Relaxed surfaces of Ni3Pt2 (P-1)

Miller indices refer to the conventional cell with roughly a = 4.6 Å, b = 5.3 Å, c = 5.8 Å, alpha = 103.3°, beta = 96.9°, gamma = 107.2°. A slab's termination, or an adsorbate's site, needn't be the most stable one. Unless it was free, the lattice is the bulk crystal's, which may come from another functional.

A (01-1) slab (12 Ni and 8 Pt atoms, net moment 13.7 μB), relaxed in r2SCAN:
20
Lattice="4.5326 0 0 2.2835 6.5371 0 0 0 20.7687" pbc="T T F"
Pt 4.16 5.815 7.149
Pt 4.114 0.68 7.218
Ni 1.888 1.932 7.2
Ni 4.087 3.219 7.199
Ni 1.861 4.522 7.196
Pt 5.603 3.094 9.246
Pt 3.326 4.557 9.306
Ni 1.106 0.57 9.359
Ni 3.363 1.828 9.363
Ni 5.624 5.882 9.362
Ni 2.555 0.599 11.41
Ni 4.853 1.824 11.407
Ni 2.582 5.878 11.405
Pt 2.619 3.149 11.463
Pt 4.874 4.612 11.523
Pt 4.08 0.489 13.551
Pt 1.784 1.891 13.62
Ni 4.084 3.183 13.573
Ni 1.858 4.486 13.569
Ni 4.057 5.774 13.569

A (01-1) slab with O added as an adsorbate (24 Ni, 1 O and 16 Pt atoms, net moment 27.3 μB), relaxed in r2SCAN with the first 20 atoms held:
41
Lattice="2.2835 6.5371 0 -9.0653 0 0 0 0 20.7687" pbc="T T F"
Ni -7.177 1.932 5.95
Ni -2.645 1.932 5.95
Ni -4.978 3.219 5.949
Ni -0.446 3.219 5.949
Ni -7.204 4.522 5.946
Ni -2.672 4.522 5.946
Pt -4.905 5.815 5.899
Pt -0.372 5.815 5.899
Pt -4.951 0.68 5.968
Pt -0.418 0.68 5.968
Pt -3.462 3.094 7.996
Pt 1.07 3.094 7.996
Ni -7.959 0.57 8.109
Ni -3.426 0.57 8.109
Ni -5.702 1.828 8.113
Ni -1.17 1.828 8.113
Pt -5.74 4.557 8.056
Pt -1.207 4.557 8.056
Ni -3.441 5.882 8.112
Ni 1.092 5.882 8.112
Ni -1.986 0.597 10.144
Ni 0.32 1.823 10.145
Ni -6.522 0.589 10.17
Ni -4.221 1.831 10.157
Pt -6.436 3.142 10.214
Pt -1.912 3.147 10.201
Ni -6.482 5.868 10.161
Ni -1.949 5.872 10.15
Pt -4.199 4.612 10.283
Pt 0.35 4.61 10.287
Pt -4.971 0.489 12.283
Pt -0.495 0.541 12.271
Pt -7.299 1.842 12.34
Ni -0.438 3.194 12.323
Ni -2.597 4.493 12.3
Ni -0.465 5.783 12.317
Pt -2.752 1.905 12.36
Ni -4.961 3.135 12.397
Ni -7.281 4.491 12.38
Ni -4.966 5.819 12.419
O -5.743 4.466 13.368

A (01-1) slab (18 Ni and 12 Pt atoms, net moment 20.2 μB), relaxed in r2SCAN:
30
Lattice="4.5326 0 0 2.2835 6.5371 0 0 0 25.0648" pbc="T T F"
Pt 4.173 5.829 7.147
Pt 4.123 0.695 7.214
Ni 1.894 1.937 7.195
Ni 4.094 3.231 7.198
Ni 1.87 4.527 7.193
Pt 5.601 3.084 9.25
Pt 3.326 4.554 9.297
Ni 1.089 0.558 9.365
Ni 3.348 1.817 9.362
Ni 5.617 5.866 9.358
Ni 2.551 0.567 11.413
Ni 4.842 1.798 11.41
Ni 2.583 5.842 11.41
Pt 2.623 3.131 11.469
Pt 4.864 4.581 11.546
Pt 4.036 0.441 13.519
Pt 1.744 1.89 13.596
Ni 4.058 3.223 13.654
Ni 1.817 4.455 13.651
Ni 4.067 5.716 13.655
Ni 5.552 3.204 15.703
Ni 3.278 4.464 15.7
Ni 5.567 5.693 15.707
Pt 1.041 0.468 15.768
Pt 3.299 1.938 15.815
Ni 2.497 0.494 17.872
Ni 4.806 1.791 17.867
Ni 2.473 3.085 17.87
Pt 4.776 4.327 17.851
Pt 2.478 5.73 17.918

A (-121) slab (30 Ni and 20 Pt atoms, net moment 34.3 μB), relaxed in r2SCAN:
50
Lattice="6.9242 0 0 -2.9661 8.5399 0 0 0 22.9816" pbc="T T F"
Pt 2.663 4.03 7.14
Ni 4.691 2.413 7.221
Ni 0.195 3.218 7.23
Ni 5.141 4.955 7.202
Pt 0.608 5.797 7.237
Pt 3.236 6.744 7.17
Pt 1.123 8.439 7.152
Ni -0.245 0.722 7.251
Ni 2.11 1.518 7.262
Ni -1.292 7.563 7.27
Ni 2.69 0.072 9.295
Pt 5.18 0.915 9.338
Ni 0.723 1.804 9.264
Pt -1.156 3.597 9.282
Ni -2.689 7.822 9.304
Pt 3.093 2.644 9.422
Ni 1.22 4.441 9.416
Pt 3.646 5.28 9.367
Ni -0.714 6.135 9.367
Ni 1.656 6.934 9.404
Pt 1.326 0.478 11.378
Ni 0.252 7.235 11.438
Ni 3.706 1.305 11.544
Pt 6.143 2.175 11.511
Ni 1.742 3.032 11.51
Ni 4.142 3.825 11.515
Ni -0.184 4.715 11.466
Ni 2.216 5.508 11.472
Pt -2.185 6.365 11.471
Pt 2.632 8.062 11.604
Ni 2.302 1.606 13.578
Ni 4.672 2.405 13.614
Pt 0.312 3.26 13.614
Ni 2.738 4.099 13.566
Pt 0.865 5.896 13.56
Pt -1.222 7.625 13.644
Ni 6.648 0.718 13.678
Pt 5.114 4.943 13.7
Ni 3.235 6.736 13.718
Ni 1.268 8.468 13.686
Ni 5.25 0.977 15.712
Pt 3.35 2.743 15.744
Ni 1.848 7.022 15.72
Ni 4.204 7.818 15.731
Pt 2.835 0.101 15.829
Pt 0.722 1.796 15.811
Ni -1.183 3.585 15.78
Pt 1.296 4.509 15.841
Ni 3.763 5.322 15.751
Ni -0.733 6.127 15.76

A (20-1) slab (30 Ni and 20 Pt atoms, net moment 34.8 μB), relaxed in r2SCAN:
50
Lattice="5.3057 0 0 1.3189 11.2717 0 0 0 22.8351" pbc="T T F"
Pt 4.605 1.236 7.103
Pt 1.954 5.62 7.113
Ni 1.95 1.161 7.197
Ni 0.656 3.396 7.218
Ni 3.261 3.381 7.197
Pt 4.636 5.667 7.167
Ni 3.372 7.941 7.219
Ni 5.862 7.944 7.229
Pt 1.979 10.074 7.177
Ni 4.62 10.101 7.197
Pt 1.967 7.281 9.243
Pt 0.659 0.443 9.338
Pt 3.278 0.358 9.257
Ni 1.915 2.661 9.295
Ni 4.682 2.658 9.28
Ni 0.63 4.834 9.281
Pt 3.295 4.769 9.317
Ni 4.616 7.219 9.273
Ni 3.332 9.405 9.338
Ni 5.879 9.384 9.295
Ni 0.634 1.976 11.429
Pt 3.291 2.041 11.381
Ni 1.889 4.143 11.401
Ni 4.663 4.16 11.419
Pt 5.925 6.383 11.38
Ni 2.04 8.685 11.434
Ni 4.572 8.668 11.416
Ni 3.295 10.852 11.406
Pt 3.31 6.445 11.455
Pt 5.944 10.787 11.454
Pt 1.952 1.113 13.497
Ni 0.597 3.424 13.498
Ni 3.356 3.444 13.54
Pt 5.94 8.059 13.518
Ni 2.014 10.167 13.54
Pt 4.638 1.198 13.578
Pt 1.962 5.547 13.592
Ni 4.619 5.61 13.563
Ni 3.299 7.994 13.554
Ni 4.553 10.17 13.555
Ni 0.661 0.396 15.638
Ni 4.615 2.727 15.638
Ni 3.373 4.884 15.607
Ni 5.863 4.887 15.616
Ni 3.273 9.432 15.618
Ni 5.974 9.447 15.639
Pt 3.311 0.321 15.732
Pt 1.95 2.754 15.658
Pt 1.976 7.208 15.722
Pt 4.598 7.161 15.668

A (102) slab (30 Ni and 20 Pt atoms, net moment 34.3 μB), relaxed in r2SCAN:
50
Lattice="5.3057 0 0 1.3758 11.2644 0 0 0 22.9495" pbc="T T F"
Pt 4.689 10.783 7.146
Pt 1.975 1.917 7.194
Pt 4.652 1.86 7.206
Ni 3.336 8.573 7.231
Ni 2.026 10.842 7.203
Ni 0.666 4.166 7.281
Pt 3.327 4.244 7.263
Ni 1.9 6.355 7.3
Ni 4.76 6.364 7.292
Ni 6.018 8.56 7.266
Ni 0.598 2.611 9.302
Ni 3.37 2.602 9.31
Ni 1.937 4.843 9.308
Ni 4.687 4.817 9.337
Pt 3.339 7.024 9.279
Ni 5.99 7.086 9.304
Pt 1.992 9.383 9.303
Ni 4.612 0.387 9.412
Pt 4.685 9.331 9.418
Pt 1.966 0.42 9.469
Pt 1.983 3.236 11.333
Ni 4.634 3.275 11.383
Pt 5.953 5.614 11.407
Ni 3.338 1.039 11.491
Ni 0.579 1.059 11.457
Pt 3.338 5.538 11.542
Ni 3.406 10.093 11.492
Ni 5.953 10.113 11.458
Pt 2.003 7.916 11.616
Ni 4.657 7.877 11.566
Pt 4.606 1.822 13.532
Pt 2.02 10.733 13.481
Ni 4.68 10.766 13.538
Pt 1.993 1.769 13.646
Ni 3.302 4.066 13.646
Ni 2.048 6.309 13.642
Ni 4.605 6.335 13.613
Ni 3.387 8.542 13.648
Ni 5.921 8.551 13.639
Pt 0.647 4.128 13.671
Ni 2.086 4.798 15.649
Ni 1.96 0.311 15.746
Ni 0.65 2.579 15.719
Ni 3.274 2.592 15.684
Ni 4.531 4.788 15.658
Pt 5.964 6.909 15.686
Ni 3.319 6.986 15.669
Pt 4.639 9.293 15.744
Pt 4.602 0.37 15.803
Pt 2.01 9.236 15.756

A (101) slab (24 Ni and 16 Pt atoms, net moment 27.1 μB), relaxed in r2SCAN:
40
Lattice="5.3057 0 0 0.0281 7.7939 0 0 0 25.9283" pbc="T T F"
Ni 1.871 7.519 7.339
Ni 4.778 7.517 7.331
Ni 0.661 5.45 7.819
Pt 3.323 5.542 7.766
Pt 1.971 3.318 8.309
Pt 4.659 3.281 8.337
Ni 0.656 1.103 8.898
Pt 3.312 1.051 8.857
Ni 1.944 6.691 9.584
Ni 4.679 6.673 9.611
Ni 0.606 4.528 10.178
Ni 3.376 4.508 10.187
Pt 1.979 2.439 10.899
Ni 4.62 2.4 10.856
Pt 0.615 0.192 11.363
Pt 3.308 0.142 11.472
Pt 1.983 5.675 11.959
Ni 4.636 5.728 11.981
Ni 0.575 3.619 12.644
Ni 3.35 3.616 12.685
Ni 4.566 1.515 13.244
Ni 2.035 1.512 13.284
Ni 3.307 7.197 13.947
Pt 0.654 7.25 13.969
Pt 4.607 4.99 14.457
Pt 1.995 4.939 14.566
Pt 0.631 2.692 15.029
Ni 3.295 2.731 15.073
Ni 2.004 0.603 15.75
Ni 4.54 0.623 15.741
Ni 0.694 6.234 16.345
Ni 3.264 6.252 16.317
Ni 1.954 4.028 17.03
Pt 4.604 4.08 17.072
Pt 0.639 1.813 17.62
Pt 3.256 1.85 17.591
Ni 1.977 7.475 18.11
Pt 4.621 7.383 18.162
Ni 0.766 5.406 18.59
Ni 3.165 5.408 18.597
